Relaxed structures: Y on ZnTe(110)

The contact is strained to fit the semiconductor's face, in one or more orientations, and the learned potential PET-MAD chose the terminations. DFT then relaxed each cell, with the semiconductor's middle held.

A periodic cell with two interfaces (Te55Y59Zn48), relaxed in r2SCAN:
162
Lattice="0 6.1147 0 -17.2949 0 0 1.8649 -0.8466 44.7033" pbc="T T T"
Zn -12.971 0 1.081
Zn -8.647 0 1.081
Zn -4.324 0 1.081
Zn 0 0 1.081
Te -15.133 1.529 1.081
Te -10.809 1.529 1.081
Te -6.486 1.529 1.081
Te -2.162 1.529 1.081
Zn -15.133 3.057 3.243
Zn -10.809 3.057 3.243
Zn -6.486 3.057 3.243
Zn -2.162 3.057 3.243
Te -12.971 4.586 3.243
Te -8.647 4.586 3.243
Te -4.324 4.586 3.243
Te 0 4.586 3.243
Zn -12.971 0 5.405
Zn -8.647 0 5.405
Zn -4.324 0 5.405
Zn 0 0 5.405
Te -15.133 1.529 5.405
Te -10.809 1.529 5.405
Te -6.486 1.529 5.405
Te -2.162 1.529 5.405
Te -8.634 4.478 7.426
Zn -15.218 3.071 7.541
Zn -10.86 3.127 7.488
Zn -6.417 3.003 7.596
Zn -2.154 3.035 7.605
Te -13.027 4.621 7.636
Te -4.31 4.619 7.583
Te -0.021 4.644 7.605
Zn -8.594 -0.154 9.492
Zn -13.065 0.229 9.632
Te -10.793 1.591 9.605
Zn -4.354 0.04 9.827
Te -6.603 1.501 9.764
Te -15.178 1.76 9.813
Te -2.134 1.631 9.927
Zn 0.008 -0.041 9.98
Te -4.657 4.085 11.451
Y -12.803 2.959 11.6
Y -1.605 4.263 11.704
Te -9.414 4.695 11.685
Y -8.742 1.782 12.086
Te -12.913 -0.163 12.52
Zn -15.584 3.374 13.01
Te -16.644 -0.138 13.056
Te -6.413 0.727 13.607
Zn -11.165 1.857 13.783
Zn -0.59 2.189 13.767
Y -3.632 2.495 13.891
Zn -6.364 3.459 13.899
Zn -8.377 4.78 14.259
Te -2.836 5.467 14.451
Y -14.41 1.411 14.691
Y -11.289 4.582 14.767
Y -0.031 4.368 15.664
Y -8.605 1.898 15.769
Y -5.563 5.225 16.044
Te -14.133 4.306 16.154
Te -11.699 1.17 16.336
Zn -5.532 2.141 16.351
Y -2.484 1.297 16.701
Zn -8.788 4.979 16.679
Te 0.6 1.404 16.773
Zn -2.776 4.32 17.04
Y -13.819 0.116 18.634
Y -11.831 3.279 18.6
Y -6.844 0.348 18.834
Y -10.182 0.239 18.911
Y -15.392 3.196 18.959
Y -4.861 3.168 18.974
Y -8.314 3.366 19.088
Y -1.424 3.068 19.21
Y -0.056 -0.054 19.346
Y -3.429 0.012 19.471
Y -11.958 5.201 21.564
Y -13.612 2.133 21.654
Y -10.25 2.235 21.905
Y -15.352 5.128 21.924
Y -8.501 5.284 21.915
Y -6.724 2.069 21.987
Y 0.264 2.208 22.062
Y -5.213 5.129 22.103
Y -3.259 2.119 22.21
Y -1.683 5.096 22.176
Y -13.634 0.239 24.538
Y 0.103 0.144 24.631
Y -10.251 0.172 24.701
Y -12.067 3.283 24.821
Y -8.515 3.299 24.864
Y -3.41 0.1 24.983
Y -6.835 0.199 25.023
Y -5.034 3.235 25.038
Y -15.384 3.142 25.203
Y -1.476 3.146 25.212
Y -15.455 -0.287 27.294
Y -10.327 2.143 27.537
Y -12.158 5.568 27.56
Y -1.452 -0.499 27.73
Y -6.859 2.129 27.696
Y -3.41 2.149 27.808
Y -8.697 5.231 28.128
Y -4.952 5.258 28.165
Y -13.725 2.628 28.541
Y 0.136 2.687 28.638
Te -11.136 3.838 30.192
Te -2.424 3.787 30.36
Te -6.813 3.934 30.358
Y -15.509 -0.048 30.467
Y -10.909 0.769 30.613
Y -2.594 0.705 30.77
Y -6.788 0.865 30.787
Te -13.236 0.707 32.518
Y -9.015 3.947 32.53
Y -4.642 3.895 32.528
Y -0.122 3.645 32.636
Y -13.301 3.765 32.603
Te -0.312 0.595 32.726
Te -8.941 0.867 32.912
Te -4.672 0.815 32.961
Y -15.303 0.68 34.702
Zn -15.323 3.777 34.662
Te -11.16 3.812 34.826
Te -6.832 3.825 34.921
Te -2.513 3.795 34.906
Zn -4.674 2.236 35.227
Zn -9.064 2.257 35.207
Zn -0.076 2.741 35.509
Zn -15.253 4.822 36.918
Te -13.33 0.725 37.096
Zn -11.253 5.255 37.075
Zn -2.425 5.298 37.124
Te -9.018 0.639 37.2
Te -4.64 0.631 37.218
Te -0.238 0.653 37.16
Zn -6.841 5.287 37.151
Zn -13.268 2.211 39.299
Zn -8.944 2.211 39.299
Zn -4.621 2.211 39.299
Zn -0.297 2.211 39.299
Te -15.43 3.739 39.299
Te -11.106 3.739 39.299
Te -6.782 3.739 39.299
Te -2.459 3.739 39.299
Te -13.268 0.682 41.46
Te -8.944 0.682 41.46
Te -4.621 0.682 41.46
Te -0.297 0.682 41.46
Zn -15.43 5.268 41.46
Zn -11.106 5.268 41.46
Zn -6.782 5.268 41.46
Zn -2.459 5.268 41.46
Zn -13.268 2.211 43.622
Zn -8.944 2.211 43.622
Zn -4.621 2.211 43.622
Zn -0.297 2.211 43.622
Te -15.43 3.739 43.622
Te -11.106 3.739 43.622
Te -6.782 3.739 43.622
Te -2.459 3.739 43.622

A periodic cell with two interfaces (Te54Y47Zn47), relaxed in r2SCAN:
148
Lattice="8.6474 6.1147 0 -8.6474 6.1147 0 -4.525 3.7994 41.4645" pbc="T T T"
Zn -4.324 6.115 1.081
Zn 0 6.115 1.081
Zn 4.324 6.115 1.081
Te -6.486 7.643 1.081
Te -2.162 7.643 1.081
Te 2.162 7.643 1.081
Te 6.486 7.643 1.081
Zn 0 12.229 1.081
Zn -2.162 3.057 3.243
Zn 2.162 3.057 3.243
Te -4.324 4.586 3.243
Te 0 4.586 3.243
Te 4.324 4.586 3.243
Zn -2.162 9.172 3.243
Zn 2.162 9.172 3.243
Te 0 10.701 3.243
Zn -4.324 6.115 5.405
Zn 0 6.115 5.405
Zn 4.324 6.115 5.405
Te -6.486 7.643 5.405
Te -2.162 7.643 5.405
Te 2.162 7.643 5.405
Te 6.486 7.643 5.405
Zn 0 12.229 5.405
Zn 2.27 3.144 7.361
Zn -2.273 3.065 7.454
Te -0.014 4.665 7.624
Te 4.367 4.738 7.616
Zn -2.199 9.17 7.586
Zn 2.223 9.201 7.558
Te 0.015 10.684 7.611
Te -4.302 4.731 7.675
Te -6.409 7.816 9.591
Te -2.288 1.83 9.82
Y 2.256 4.846 9.885
Te 2.243 7.888 9.881
Y -2.097 4.92 10.027
Te -2.425 8 9.964
Zn 0.43 11.18 10.267
Zn -0.032 7.908 11.29
Y -8.534 7.803 11.676
Te 0.182 4.805 12.055
Y -4.808 7.723 12.206
Y 4.418 8.034 12.2
Te -4.425 11.077 12.213
Y -1.481 10.125 12.539
Te -3.55 4.994 12.718
Zn -7.269 5.488 12.713
Te 1.805 9.043 13.608
Y -0.92 6.973 13.979
Zn -0.914 12.623 14.026
Y -1.475 3.209 14.386
Zn -7.107 7.426 14.358
Y 2.068 4.148 14.458
Te -3.481 8.755 14.809
Y -3.142 11.843 15.526
Y -4.397 4.206 15.611
Y 0.63 10.909 15.758
Y 2.212 7.481 16.193
Y -0.263 5.32 16.717
Y -5.281 7.25 17.055
Y -8.588 8.108 17.09
Y -1.677 8.529 17.273
Y 5.07 7.942 18.206
Y -5.632 10.682 18.183
Y 2.434 10.307 18.679
Y -2.817 5.31 18.802
Y -0.993 11.43 18.913
Y 0.755 7.195 19.331
Te 0.132 4.153 19.591
Y -3.516 8.374 20.104
Y -7.169 7.437 20.247
Y -3.456 11.65 20.856
Y -1.974 2.657 21.337
Y 3.11 8.142 21.606
Y -0.011 9.426 21.59
Y -4.667 5.402 21.683
Y -6.47 10.596 21.94
Y -1.274 6.118 22.427
Y -0.679 12.242 23.138
Y -3.145 9.2 23.465
Y -3.982 12.564 23.9
Y 2.22 10.383 24.424
Y -3.099 3.553 24.493
Te -3.947 6.418 24.451
Zn -0.348 9.024 24.474
Y 1.411 6.796 24.676
Y -8.602 9.37 24.788
Te -5.722 10.12 24.949
Te -7.908 6.557 25.996
Y -1.512 6.664 26.4
Te 3.573 8.256 26.502
Te -2.33 9.745 26.501
Y -2.215 13.084 26.706
Y -5.146 7.538 26.975
Zn -1.514 3.727 27.263
Y 0.69 9.767 27.387
Zn -7.894 11.041 27.422
Zn 0.333 7.083 28.748
Y -4.047 4.104 28.765
Y -8.456 8.084 28.844
Te -5.895 9.733 28.912
Zn -1.734 5.687 29.077
Y -5.338 12.665 29.068
Te -6.519 5.716 29.406
Y -2.528 8.637 29.52
Te -2.223 11.809 29.519
Zn 1.64 8.839 30.064
Zn 1.285 6.424 31.255
Zn -2.583 6.03 31.377
Te 4.188 8.603 31.418
Te -8.783 8.518 31.822
Te -0.395 8.591 31.788
Zn -2.277 13.116 31.813
Zn -6.638 6.97 31.877
Te -4.327 8.178 31.955
Te -6.683 11.544 33.773
Zn -4.539 3.779 33.891
Te -6.701 5.3 33.909
Te -2.355 5.257 33.913
Zn -4.565 9.931 33.897
Te -2.435 11.518 33.901
Zn -8.778 10.007 34.017
Zn -0.278 10.006 33.972
Zn -6.687 6.857 36.06
Zn -2.363 6.857 36.06
Te -8.849 8.385 36.06
Te -4.525 8.385 36.06
Te -0.201 8.385 36.06
Zn -6.687 12.971 36.06
Zn -2.363 12.971 36.06
Te -4.525 14.5 36.06
Zn -4.525 3.799 38.222
Te -6.687 5.328 38.222
Te -2.363 5.328 38.222
Zn -8.849 9.914 38.222
Zn -4.525 9.914 38.222
Zn -0.201 9.914 38.222
Te -6.687 11.443 38.222
Te -2.363 11.443 38.222
Zn -6.687 6.857 40.384
Zn -2.363 6.857 40.384
Te -8.849 8.385 40.384
Te -4.525 8.385 40.384
Te -0.201 8.385 40.384
Zn -6.687 12.971 40.384
Zn -2.363 12.971 40.384
Te -4.525 14.5 40.384
